Relaxed structures from a DFT study of Ag on Ru's site at the coherent twin boundary on (10-12) in Ru (P63/mmc)

They can include metastable forms and reference structures, such as a clean host or a free molecule. Learned potentials proposed many of the starting structures, and made any amorphous part.

A guest at one site (AgRu263), relaxed in r2SCAN:
264
Lattice="8.1128 -6.3332 0 8.1128 6.3332 0 0 0 34.8499" pbc="T T T"
Ru 8.113 5.883 0.431
Ru 2.699 -0.394 0.459
Ru 5.406 -0.395 0.462
Ru 8.113 -0.402 0.463
Ru 10.82 -0.395 0.462
Ru 13.527 -0.394 0.459
Ru 5.368 -4.146 0.979
Ag 8.113 -4.147 0.98
Ru 10.858 -4.146 0.979
Ru 5.394 2.19 0.978
Ru 8.113 2.181 0.98
Ru 10.832 2.19 0.978
Ru 4.053 -2.133 2.021
Ru 12.172 -2.133 2.021
Ru 6.76 4.186 2.018
Ru 9.465 4.186 2.018
Ru 6.74 -2.092 2.054
Ru 9.485 -2.092 2.054
Ru 1.371 0.429 2.584
Ru 14.855 0.429 2.584
Ru 4.053 0.455 2.561
Ru 6.759 0.467 2.56
Ru 9.467 0.467 2.56
Ru 12.173 0.455 2.561
Ru 5.415 -3.856 3.618
Ru 10.811 -3.856 3.618
Ru 5.407 2.479 3.621
Ru 8.113 2.468 3.615
Ru 10.819 2.479 3.621
Ru 8.113 -3.837 3.674
Ru 2.694 -1.26 4.106
Ru 5.4 -1.265 4.122
Ru 8.113 -1.269 4.11
Ru 10.826 -1.265 4.122
Ru 13.532 -1.26 4.106
Ru 8.113 5.063 4.113
Ru 1.353 0.723 5.202
Ru 4.055 0.722 5.197
Ru 6.758 0.722 5.194
Ru 9.467 0.722 5.194
Ru 12.171 0.722 5.197
Ru 14.873 0.723 5.202
Ru 4.063 -3.035 5.725
Ru 6.757 -3.03 5.738
Ru 9.469 -3.03 5.738
Ru 12.162 -3.035 5.725
Ru 6.763 3.302 5.729
Ru 9.463 3.302 5.729
Ru 2.706 -1.038 6.692
Ru 5.409 -1.038 6.691
Ru 8.113 -1.03 6.696
Ru 10.817 -1.038 6.691
Ru 13.519 -1.038 6.692
Ru 8.113 5.296 6.695
Ru 8.113 -4.638 7.338
Ru 2.706 1.697 7.339
Ru 5.409 1.704 7.338
Ru 8.113 1.69 7.328
Ru 10.816 1.704 7.338
Ru 13.52 1.697 7.339
Ru 4.057 -2.746 8.647
Ru 6.76 -2.743 8.649
Ru 9.465 -2.743 8.649
Ru 12.169 -2.746 8.647
Ru 1.352 -0.157 8.642
Ru 4.059 -0.157 8.642
Ru 6.756 -0.154 8.645
Ru 9.469 -0.154 8.645
Ru 12.167 -0.157 8.642
Ru 14.874 -0.157 8.642
Ru 6.761 3.588 8.648
Ru 9.465 3.588 8.648
Ru 8.113 -4.639 9.955
Ru 2.704 1.693 9.955
Ru 5.407 1.695 9.953
Ru 8.113 1.689 9.957
Ru 10.818 1.695 9.953
Ru 13.522 1.693 9.955
Ru 2.704 -1.034 10.592
Ru 5.409 -1.034 10.594
Ru 8.113 -1.031 10.591
Ru 10.817 -1.034 10.594
Ru 13.521 -1.034 10.592
Ru 8.113 5.3 10.593
Ru 4.057 -3.031 11.562
Ru 6.761 -3.031 11.562
Ru 9.465 -3.031 11.562
Ru 12.169 -3.031 11.562
Ru 6.761 3.303 11.562
Ru 9.465 3.303 11.562
Ru 1.352 0.721 12.094
Ru 4.056 0.72 12.094
Ru 6.76 0.721 12.094
Ru 9.465 0.721 12.094
Ru 12.169 0.72 12.094
Ru 14.873 0.721 12.094
Ru 2.704 -1.27 13.171
Ru 5.409 -1.269 13.171
Ru 8.113 -1.27 13.171
Ru 10.817 -1.269 13.171
Ru 13.521 -1.27 13.171
Ru 8.113 5.063 13.171
Ru 5.409 -3.859 13.666
Ru 8.113 -3.859 13.665
Ru 10.817 -3.859 13.666
Ru 5.408 2.474 13.666
Ru 8.113 2.474 13.666
Ru 10.817 2.474 13.666
Ru 1.352 0.456 14.723
Ru 4.056 0.455 14.723
Ru 6.761 0.456 14.723
Ru 9.465 0.456 14.723
Ru 12.169 0.455 14.723
Ru 14.874 0.456 14.723
Ru 4.056 -2.138 15.263
Ru 6.761 -2.137 15.264
Ru 9.465 -2.137 15.264
Ru 12.169 -2.138 15.263
Ru 6.761 4.196 15.263
Ru 9.465 4.196 15.263
Ru 5.409 -4.146 16.3
Ru 8.113 -4.146 16.3
Ru 10.817 -4.146 16.3
Ru 5.409 2.187 16.3
Ru 8.113 2.187 16.3
Ru 10.817 2.187 16.3
Ru 2.704 -0.397 16.819
Ru 5.408 -0.397 16.819
Ru 8.113 -0.397 16.819
Ru 10.817 -0.397 16.819
Ru 13.522 -0.397 16.819
Ru 8.113 5.937 16.819
Ru 4.056 -2.417 17.885
Ru 6.761 -2.417 17.885
Ru 9.465 -2.417 17.885
Ru 12.169 -2.417 17.885
Ru 6.761 3.916 17.885
Ru 9.465 3.916 17.885
Ru 6.761 -5.001 18.404
Ru 9.465 -5.001 18.404
Ru 4.056 1.332 18.404
Ru 6.761 1.332 18.404
Ru 9.465 1.332 18.404
Ru 12.169 1.332 18.404
Ru 2.704 -0.676 19.441
Ru 5.409 -0.676 19.441
Ru 8.113 -0.676 19.441
Ru 10.817 -0.676 19.441
Ru 13.521 -0.676 19.441
Ru 8.113 5.657 19.441
Ru 5.408 -3.27 19.982
Ru 8.113 -3.27 19.982
Ru 10.817 -3.27 19.982
Ru 5.408 3.063 19.982
Ru 8.113 3.064 19.982
Ru 10.817 3.063 19.982
Ru 1.352 1.045 21.039
Ru 4.056 1.045 21.039
Ru 6.761 1.045 21.038
Ru 9.465 1.045 21.038
Ru 12.169 1.045 21.039
Ru 14.873 1.045 21.039
Ru 4.056 -1.544 21.533
Ru 6.761 -1.544 21.533
Ru 9.465 -1.544 21.533
Ru 12.169 -1.544 21.533
Ru 6.761 4.789 21.533
Ru 9.465 4.789 21.533
Ru 5.409 -3.534 22.612
Ru 8.113 -3.534 22.612
Ru 10.817 -3.534 22.612
Ru 5.408 2.799 22.611
Ru 8.113 2.799 22.612
Ru 10.817 2.799 22.611
Ru 8.113 -6.115 23.142
Ru 2.705 0.218 23.142
Ru 5.409 0.218 23.142
Ru 8.113 0.218 23.141
Ru 10.817 0.218 23.142
Ru 13.521 0.218 23.142
Ru 4.057 -1.78 24.111
Ru 6.76 -1.78 24.11
Ru 9.465 -1.78 24.11
Ru 12.169 -1.78 24.111
Ru 6.76 4.554 24.11
Ru 9.465 4.554 24.11
Ru 6.761 -4.511 24.752
Ru 9.465 -4.511 24.752
Ru 4.056 1.821 24.753
Ru 6.761 1.82 24.753
Ru 9.464 1.82 24.753
Ru 12.169 1.821 24.753
Ru 5.409 -2.659 26.059
Ru 8.113 -2.657 26.06
Ru 10.817 -2.659 26.059
Ru 2.704 -0.069 26.064
Ru 5.409 -0.07 26.061
Ru 8.113 -0.065 26.071
Ru 10.817 -0.07 26.061
Ru 13.522 -0.069 26.064
Ru 5.409 3.674 26.059
Ru 8.113 3.674 26.058
Ru 10.816 3.674 26.059
Ru 8.113 6.264 26.061
Ru 6.761 -4.511 27.37
Ru 9.464 -4.511 27.37
Ru 4.057 1.824 27.37
Ru 6.761 1.822 27.367
Ru 9.465 1.822 27.367
Ru 12.168 1.824 27.37
Ru 4.057 -1.784 28.008
Ru 6.76 -1.784 28.011
Ru 9.465 -1.784 28.011
Ru 12.169 -1.784 28.008
Ru 6.761 4.545 28.009
Ru 9.464 4.545 28.009
Ru 8.113 -6.115 28.983
Ru 2.703 0.212 28.974
Ru 5.409 0.214 28.981
Ru 8.113 0.213 28.975
Ru 10.817 0.214 28.981
Ru 13.522 0.212 28.974
Ru 5.408 -3.538 29.511
Ru 8.113 -3.536 29.512
Ru 10.818 -3.538 29.511
Ru 5.411 2.793 29.508
Ru 8.113 2.801 29.519
Ru 10.815 2.793 29.508
Ru 4.058 -1.546 30.587
Ru 6.762 -1.548 30.588
Ru 9.464 -1.548 30.588
Ru 12.168 -1.546 30.587
Ru 6.759 4.785 30.588
Ru 9.466 4.785 30.588
Ru 1.357 1.042 31.075
Ru 4.057 1.047 31.081
Ru 6.76 1.039 31.08
Ru 9.466 1.039 31.08
Ru 12.169 1.047 31.081
Ru 14.869 1.042 31.075
Ru 5.406 -3.275 32.136
Ru 8.113 -3.275 32.146
Ru 10.82 -3.275 32.136
Ru 5.411 3.064 32.146
Ru 8.113 3.056 32.142
Ru 10.815 3.064 32.146
Ru 2.711 -0.685 32.675
Ru 5.415 -0.69 32.692
Ru 8.113 -0.679 32.683
Ru 10.811 -0.69 32.692
Ru 13.514 -0.685 32.675
Ru 8.113 5.655 32.684
Ru 6.742 -5.033 33.676
Ru 9.484 -5.033 33.676
Ru 4.062 1.327 33.714
Ru 6.76 1.33 33.724
Ru 9.466 1.33 33.724
Ru 12.164 1.327 33.714
Ru 4.057 -2.417 34.242
Ru 6.739 -2.394 34.219
Ru 9.486 -2.394 34.219
Ru 12.169 -2.417 34.242
Ru 6.761 3.907 34.24
Ru 9.465 3.907 34.24

A guest at one site (AgRu263), relaxed in r2SCAN:
264
Lattice="8.1128 -6.3332 0 8.1128 6.3332 0 0 0 34.8499" pbc="T T T"
Ru 2.72 -0.399 0.463
Ru 5.366 -0.4 0.464
Ag 8.113 -0.401 0.458
Ru 10.859 -0.4 0.464
Ru 13.506 -0.399 0.463
Ru 8.113 5.94 0.459
Ru 5.405 -4.151 0.978
Ru 10.82 -4.151 0.978
Ru 8.113 -4.143 0.978
Ru 5.417 2.183 0.98
Ru 8.113 2.241 1.006
Ru 10.809 2.183 0.98
Ru 6.739 -2.163 2.042
Ru 9.486 -2.163 2.042
Ru 4.058 -2.14 2.018
Ru 12.168 -2.14 2.018
Ru 6.76 4.207 2.023
Ru 9.466 4.207 2.023
Ru 1.353 0.458 2.558
Ru 4.051 0.461 2.569
Ru 6.744 0.489 2.613
Ru 9.482 0.489 2.613
Ru 12.175 0.461 2.569
Ru 14.873 0.458 2.558
Ru 8.113 -3.857 3.62
Ru 5.415 -3.847 3.61
Ru 10.81 -3.847 3.61
Ru 5.402 2.481 3.625
Ru 8.113 2.475 3.617
Ru 10.824 2.481 3.625
Ru 2.702 -1.27 4.11
Ru 5.407 -1.265 4.119
Ru 8.113 -1.266 4.107
Ru 10.819 -1.265 4.119
Ru 13.524 -1.27 4.11
Ru 8.113 5.072 4.115
Ru 1.353 0.725 5.198
Ru 4.056 0.718 5.199
Ru 6.756 0.725 5.206
Ru 9.47 0.725 5.206
Ru 12.169 0.718 5.199
Ru 14.872 0.725 5.198
Ru 4.058 -3.029 5.725
Ru 6.761 -3.027 5.727
Ru 9.465 -3.027 5.727
Ru 12.168 -3.029 5.725
Ru 6.759 3.305 5.727
Ru 9.467 3.305 5.727
Ru 2.702 -1.027 6.696
Ru 5.407 -1.034 6.695
Ru 8.113 -1.031 6.692
Ru 10.819 -1.034 6.695
Ru 13.523 -1.027 6.696
Ru 8.113 5.298 6.691
Ru 8.113 -4.632 7.336
Ru 2.704 1.696 7.332
Ru 5.408 1.701 7.337
Ru 8.113 1.692 7.329
Ru 10.818 1.701 7.337
Ru 13.522 1.696 7.332
Ru 6.759 -2.744 8.643
Ru 9.466 -2.744 8.643
Ru 1.352 -0.154 8.646
Ru 4.056 -0.155 8.646
Ru 6.76 -0.155 8.644
Ru 9.465 -0.155 8.644
Ru 12.17 -0.155 8.646
Ru 14.873 -0.154 8.646
Ru 4.057 -2.744 8.653
Ru 12.168 -2.744 8.653
Ru 6.76 3.593 8.651
Ru 9.465 3.593 8.651
Ru 8.113 -4.635 9.949
Ru 2.703 1.696 9.953
Ru 5.408 1.696 9.953
Ru 8.113 1.695 9.951
Ru 10.817 1.696 9.953
Ru 13.522 1.696 9.953
Ru 2.704 -1.035 10.594
Ru 5.409 -1.034 10.593
Ru 8.113 -1.035 10.593
Ru 10.817 -1.034 10.593
Ru 13.522 -1.035 10.594
Ru 8.113 5.298 10.594
Ru 4.057 -3.032 11.562
Ru 6.76 -3.032 11.563
Ru 9.465 -3.032 11.563
Ru 12.169 -3.032 11.562
Ru 6.761 3.301 11.562
Ru 9.464 3.301 11.562
Ru 1.352 0.72 12.094
Ru 4.057 0.72 12.094
Ru 6.761 0.72 12.094
Ru 9.464 0.72 12.094
Ru 12.169 0.72 12.094
Ru 14.874 0.72 12.094
Ru 2.704 -1.27 13.172
Ru 5.409 -1.27 13.171
Ru 8.113 -1.27 13.171
Ru 10.817 -1.27 13.171
Ru 13.521 -1.27 13.172
Ru 8.113 5.063 13.171
Ru 5.408 -3.86 13.666
Ru 8.113 -3.859 13.666
Ru 10.817 -3.86 13.666
Ru 5.408 2.474 13.665
Ru 8.113 2.473 13.666
Ru 10.817 2.474 13.665
Ru 1.352 0.454 14.723
Ru 4.056 0.455 14.723
Ru 6.761 0.455 14.723
Ru 9.465 0.455 14.723
Ru 12.169 0.455 14.723
Ru 14.874 0.454 14.723
Ru 4.056 -2.138 15.263
Ru 6.761 -2.138 15.263
Ru 9.465 -2.138 15.263
Ru 12.169 -2.138 15.263
Ru 6.761 4.195 15.263
Ru 9.465 4.195 15.263
Ru 5.409 -4.147 16.3
Ru 8.113 -4.147 16.3
Ru 10.817 -4.147 16.3
Ru 5.409 2.186 16.3
Ru 8.113 2.186 16.3
Ru 10.817 2.186 16.3
Ru 2.704 -0.398 16.819
Ru 5.409 -0.398 16.819
Ru 8.113 -0.398 16.819
Ru 10.817 -0.398 16.819
Ru 13.521 -0.398 16.819
Ru 8.113 5.935 16.819
Ru 4.056 -2.418 17.885
Ru 6.761 -2.419 17.885
Ru 9.465 -2.419 17.885
Ru 12.169 -2.418 17.885
Ru 6.761 3.915 17.885
Ru 9.465 3.915 17.885
Ru 6.761 -5.003 18.404
Ru 9.465 -5.003 18.404
Ru 4.056 1.331 18.404
Ru 6.761 1.331 18.404
Ru 9.465 1.331 18.404
Ru 12.169 1.331 18.404
Ru 2.704 -0.678 19.441
Ru 5.409 -0.678 19.441
Ru 8.113 -0.678 19.441
Ru 10.817 -0.678 19.441
Ru 13.521 -0.678 19.441
Ru 8.113 5.655 19.441
Ru 5.408 -3.271 19.981
Ru 8.113 -3.271 19.982
Ru 10.817 -3.271 19.981
Ru 5.409 3.062 19.981
Ru 8.113 3.062 19.981
Ru 10.817 3.062 19.981
Ru 1.352 1.043 21.039
Ru 4.057 1.043 21.039
Ru 6.761 1.043 21.039
Ru 9.465 1.043 21.039
Ru 12.169 1.043 21.039
Ru 14.874 1.043 21.039
Ru 4.056 -1.546 21.533
Ru 6.761 -1.546 21.533
Ru 9.465 -1.546 21.533
Ru 12.169 -1.546 21.533
Ru 6.761 4.787 21.533
Ru 9.465 4.787 21.533
Ru 5.408 -3.536 22.611
Ru 8.113 -3.536 22.61
Ru 10.817 -3.536 22.611
Ru 5.408 2.797 22.611
Ru 8.113 2.798 22.611
Ru 10.817 2.797 22.611
Ru 8.113 -6.118 23.144
Ru 2.705 0.216 23.142
Ru 5.409 0.216 23.142
Ru 8.113 0.216 23.142
Ru 10.817 0.216 23.142
Ru 13.521 0.216 23.142
Ru 4.057 -1.782 24.111
Ru 6.761 -1.782 24.111
Ru 9.465 -1.782 24.111
Ru 12.169 -1.782 24.111
Ru 6.76 4.551 24.11
Ru 9.465 4.551 24.11
Ru 6.76 -4.512 24.751
Ru 9.466 -4.512 24.751
Ru 4.057 1.821 24.751
Ru 6.761 1.821 24.752
Ru 9.465 1.821 24.752
Ru 12.169 1.821 24.751
Ru 5.409 -2.66 26.06
Ru 8.113 -2.662 26.059
Ru 10.816 -2.66 26.06
Ru 2.705 -0.07 26.063
Ru 5.409 -0.071 26.06
Ru 8.113 -0.071 26.062
Ru 10.816 -0.071 26.06
Ru 13.521 -0.07 26.063
Ru 5.408 3.674 26.06
Ru 8.113 3.675 26.06
Ru 10.818 3.674 26.06
Ru 8.113 6.263 26.052
Ru 6.761 -4.517 27.366
Ru 9.464 -4.517 27.366
Ru 4.055 1.823 27.37
Ru 6.76 1.823 27.37
Ru 9.465 1.823 27.37
Ru 12.171 1.823 27.37
Ru 4.057 -1.785 28.011
Ru 6.762 -1.782 28.008
Ru 9.464 -1.782 28.008
Ru 12.169 -1.785 28.011
Ru 6.76 4.548 28.009
Ru 9.466 4.548 28.009
Ru 8.113 -6.116 28.987
Ru 2.702 0.211 28.975
Ru 5.407 0.215 28.977
Ru 8.113 0.217 28.977
Ru 10.818 0.215 28.977
Ru 13.524 0.211 28.975
Ru 5.407 -3.535 29.515
Ru 8.113 -3.539 29.505
Ru 10.818 -3.535 29.515
Ru 5.407 2.797 29.513
Ru 8.113 2.799 29.51
Ru 10.819 2.797 29.513
Ru 4.061 -1.543 30.589
Ru 6.757 -1.549 30.581
Ru 9.468 -1.549 30.581
Ru 12.165 -1.543 30.589
Ru 6.761 4.787 30.585
Ru 9.465 4.787 30.585
Ru 1.355 1.041 31.084
Ru 4.056 1.041 31.081
Ru 6.76 1.041 31.077
Ru 9.465 1.041 31.077
Ru 12.17 1.041 31.081
Ru 14.871 1.041 31.084
Ru 5.4 -3.275 32.136
Ru 8.113 -3.273 32.142
Ru 10.826 -3.275 32.136
Ru 5.42 3.053 32.148
Ru 8.113 3.061 32.144
Ru 10.806 3.053 32.148
Ru 8.113 -0.701 32.628
Ru 2.706 -0.683 32.68
Ru 5.413 -0.679 32.688
Ru 10.813 -0.679 32.688
Ru 13.519 -0.683 32.68
Ru 8.113 5.66 32.685
Ru 6.76 -5.012 33.723
Ru 9.466 -5.012 33.723
Ru 4.058 1.331 33.723
Ru 12.168 1.331 33.723
Ru 6.744 1.358 33.698
Ru 9.481 1.358 33.698
Ru 6.744 -2.459 34.208
Ru 9.482 -2.459 34.208
Ru 4.054 -2.422 34.239
Ru 12.172 -2.422 34.239
Ru 6.76 3.924 34.245
Ru 9.465 3.924 34.245
